Relaxed structures from a DFT study of B on Ga's site next to O on As's site in GaAs (F-43m)

They can include metastable forms and reference structures, such as a clean host or a free molecule. Learned potentials proposed many of the starting structures, and made any amorphous part.

A periodic cell (As127BGa127O, charge -1), relaxed in r2SCAN:
256
Lattice="-11.3358 11.3358 11.3358 11.3358 -11.3358 11.3358 11.3358 11.3358 -11.3358" pbc="T T T"
Ga 11.345 8.521 -8.508
As 7.116 7.098 -7.093
As 12.757 7.104 -7.085
As 9.928 9.934 -7.084
As 7.086 12.757 -7.082
Ga 5.718 5.686 -5.662
Ga 11.35 5.683 -5.663
Ga 16.966 5.69 -5.66
Ga 8.517 8.515 -5.665
Ga 5.669 11.333 -5.668
As 7.121 4.253 -4.249
As 12.757 4.265 -4.237
As 18.353 4.278 -4.224
As 9.93 7.096 -4.247
As 7.085 9.918 -4.248
Ga 5.718 2.84 -2.815
Ga 11.35 2.839 -2.819
Ga 16.966 2.842 -2.812
Ga 8.52 5.674 -2.828
Ga 14.154 5.698 -2.804
Ga 5.662 8.491 -2.842
Ga 11.33 8.513 -2.811
Ga 8.501 11.333 -2.816
Ga 5.666 14.18 -2.834
As 7.116 1.408 -1.404
As 12.757 1.417 -1.398
As 4.254 4.234 -1.434
As 9.93 4.255 -1.406
As 15.567 4.268 -1.393
As 7.079 7.077 -1.424
As 12.752 7.122 -1.38
As 4.234 9.909 -1.439
As 9.916 9.925 -1.395
As 7.076 12.756 -1.409
As 4.237 15.621 -1.449
Ga 11.345 -0.006 0.019
Ga 16.997 0 0.002
Ga 2.831 2.818 -0.019
Ga 8.517 2.837 0.014
Ga 14.159 2.848 0.026
Ga 5.662 5.66 -0.011
Ga 11.33 5.691 0.011
Ga 2.829 8.459 -0.043
Ga 8.49 8.497 -0.005
Ga 5.639 11.332 -0.017
Ga 8.508 14.146 0.037
Ga 2.831 14.19 -0.024
Ga 5.661 17.003 -0.004
Ga 11.373 11.252 0.092
As 1.42 -1.403 1.402
As 12.756 -1.432 1.432
As 4.254 1.415 1.408
As 9.928 1.417 1.432
As 15.585 1.42 1.426
As 21.248 1.417 1.408
As 1.414 4.234 1.405
As 7.086 4.254 1.416
As 12.749 4.275 1.437
As -1.4 7.068 1.405
As 4.234 7.063 1.407
As 9.916 7.107 1.423
As 1.424 9.891 1.39
As 7.026 9.893 1.391
As 9.904 12.704 1.442
As -1.392 12.754 1.404
As 4.232 12.759 1.403
As 1.416 15.621 1.384
As 7.065 15.577 1.416
As -1.399 18.444 1.399
Ga 5.662 -2.832 2.834
Ga 2.833 0.007 2.831
Ga 8.498 -0.003 2.835
Ga 14.168 -0.003 2.842
Ga 19.833 0.001 2.831
Ga -0.01 2.833 2.832
Ga 5.669 2.833 2.831
Ga 11.336 2.849 2.847
Ga 17.008 2.844 2.835
Ga 2.827 5.648 2.83
Ga 8.501 5.686 2.831
Ga 14.173 5.709 2.846
Ga 0.014 8.485 2.826
Ga 5.639 8.485 2.83
Ga 11.373 8.593 2.75
Ga -2.798 11.341 2.839
Ga 2.829 11.321 2.819
Ga 8.443 11.296 2.794
Ga 0.018 14.183 2.816
Ga 5.65 14.163 2.839
Ga -2.798 17.019 2.826
Ga 2.829 17.019 2.825
As 15.59 -1.426 4.249
As 15.59 4.268 4.247
As 12.746 7.15 4.222
As 9.904 9.944 4.202
As 1.419 12.747 4.245
As 7.065 12.75 4.248
As -1.388 15.599 4.247
As 4.233 15.595 4.248
As 4.249 -1.408 4.254
As 9.913 -1.426 4.251
As 1.415 1.424 4.254
As 7.086 1.42 4.255
As 12.751 1.42 4.258
As 4.252 4.246 4.256
As -1.424 4.257 4.253
As 9.915 4.27 4.258
As 1.419 7.066 4.257
As 7.076 7.093 4.254
As -1.392 9.906 4.252
As 4.232 9.905 4.258
As -4.195 12.764 4.263
Ga 11.351 5.714 5.642
Ga 8.508 8.539 5.645
Ga 8.503 -2.853 5.671
Ga 14.167 -2.853 5.653
Ga 2.823 -2.809 5.682
Ga 0 0.013 5.683
Ga 5.672 0.001 5.678
Ga 11.326 -0.002 5.667
Ga -2.838 2.842 5.679
Ga 2.84 2.828 5.681
Ga 8.498 2.845 5.677
Ga 14.176 2.847 5.662
Ga 0.012 5.645 5.684
Ga 5.666 5.668 5.679
Ga -2.804 8.481 5.669
Ga 2.831 8.478 5.689
Ga -5.579 11.306 5.683
Ga 0.018 11.317 5.681
Ga 5.65 11.341 5.661
Ga -2.789 14.175 5.674
Ga 2.826 14.174 5.673
Ga 8.423 14.21 5.708
As 9.872 12.765 7.038
As 9.931 -4.289 7.069
As 15.589 -4.269 7.068
As 4.231 -4.227 7.102
As 1.413 -1.397 7.109
As 7.087 -1.426 7.092
As 12.75 -1.429 7.068
As -1.421 1.424 7.104
As 4.255 1.413 7.102
As 9.911 1.419 7.091
As 15.588 1.421 7.08
As 1.421 4.228 7.112
As -4.26 4.273 7.086
As 7.076 4.252 7.107
As 12.756 4.278 7.062
As -1.402 7.06 7.101
As 4.237 7.053 7.119
As 9.923 7.121 7.06
As -4.195 9.894 7.104
As 1.416 9.885 7.119
As 7.065 9.918 7.076
As -6.981 12.711 7.123
As -1.388 12.749 7.097
As 4.233 12.75 7.093
Ga 14.168 -5.767 8.403
Ga 11.351 8.644 8.362
Ga 8.491 -5.671 8.499
Ga 11.34 -2.86 8.479
Ga 5.656 -2.819 8.526
Ga 2.837 0.012 8.543
Ga 8.492 -0.003 8.516
Ga 14.163 -0.004 8.482
Ga 0.015 2.808 8.548
Ga 5.655 2.829 8.541
Ga 11.348 2.85 8.479
Ga -2.823 5.654 8.526
Ga 8.513 5.692 8.488
Ga 14.169 5.729 8.454
Ga -5.67 8.503 8.489
Ga 5.661 8.497 8.501
Ga -2.799 11.327 8.517
Ga 2.829 11.327 8.517
Ga 8.486 11.344 8.474
Ga 2.833 5.62 8.563
Ga 0.012 8.446 8.554
As 12.738 7.171 9.833
As 9.931 -7.101 9.881
As 12.764 -4.316 9.854
As 7.086 -4.248 9.922
As 9.936 -1.429 9.902
As 12.755 1.423 9.9
As 9.934 4.267 9.894
As -4.255 7.083 9.917
As 7.081 7.083 9.917
As -7.1 9.932 9.881
As -1.399 9.9 9.942
As 4.243 9.904 9.931
As 9.916 9.941 9.886
As 7.071 12.756 9.912
As 4.237 -1.421 9.958
As 1.41 1.388 9.984
As 7.069 1.405 9.955
As -1.413 4.226 9.955
As 4.218 4.181 10.013
As 1.402 6.999 10.006
Ga 8.503 -8.499 11.317
Ga 11.34 -5.69 11.31
Ga 8.527 -2.846 11.324
Ga 11.35 -0.008 11.319
Ga 8.532 2.835 11.315
Ga 5.666 5.655 11.337
Ga 11.348 5.72 11.28
Ga -8.504 8.516 11.308
Ga -2.828 8.481 11.346
Ga 8.508 8.512 11.315
Ga -5.674 11.331 11.318
Ga 5.656 -5.644 11.351
Ga 2.747 -2.737 11.433
Ga 5.658 -0.03 11.395
Ga 2.831 8.474 11.351
Ga 2.789 2.761 11.5
Ga 0.016 5.527 11.478
As 7.087 -7.078 12.744
As 4.237 -4.212 12.749
As 7.139 -1.421 12.748
As 7.141 4.269 12.728
As -7.093 7.097 12.739
As -4.254 9.913 12.747
As 7.082 9.913 12.747
As 4.236 7.047 12.766
As -1.419 7.052 12.775
As 1.554 -1.232 12.938
As 4.264 1.331 12.916
As 1.323 4.02 13.007
Ga 5.658 -2.775 14.14
Ga 5.756 2.849 14.14
Ga 8.492 -5.654 14.167
Ga -2.85 5.64 14.179
Ga 2.803 5.6 14.167
Ga -0.002 8.48 14.181
Ga 5.662 8.484 14.165
Ga -0.078 2.383 14.603
B 3.438 0.533 14.702
As 4.264 -1.254 15.501
O 2.783 1.334 15.504
As 4.355 4.289 15.545
As 7.069 -4.214 15.575
As -1.464 4.204 15.599
As -4.265 7.078 15.59
As 1.414 7.053 15.587
Ga -0.078 0.433 16.553
Ga 2.789 -2.67 16.931
Ga 3.099 2.698 16.868
Ga 5.655 -5.629 16.999
Ga -0.005 5.6 16.976
As 1.323 -1.163 18.19
As 1.466 4.086 18.256
As 4.218 -4.157 18.351
Ga 2.803 -0.003 19.77
Ga -0.005 2.805 19.77
As 1.414 1.417 21.223
Ga -0.002 0.011 22.65
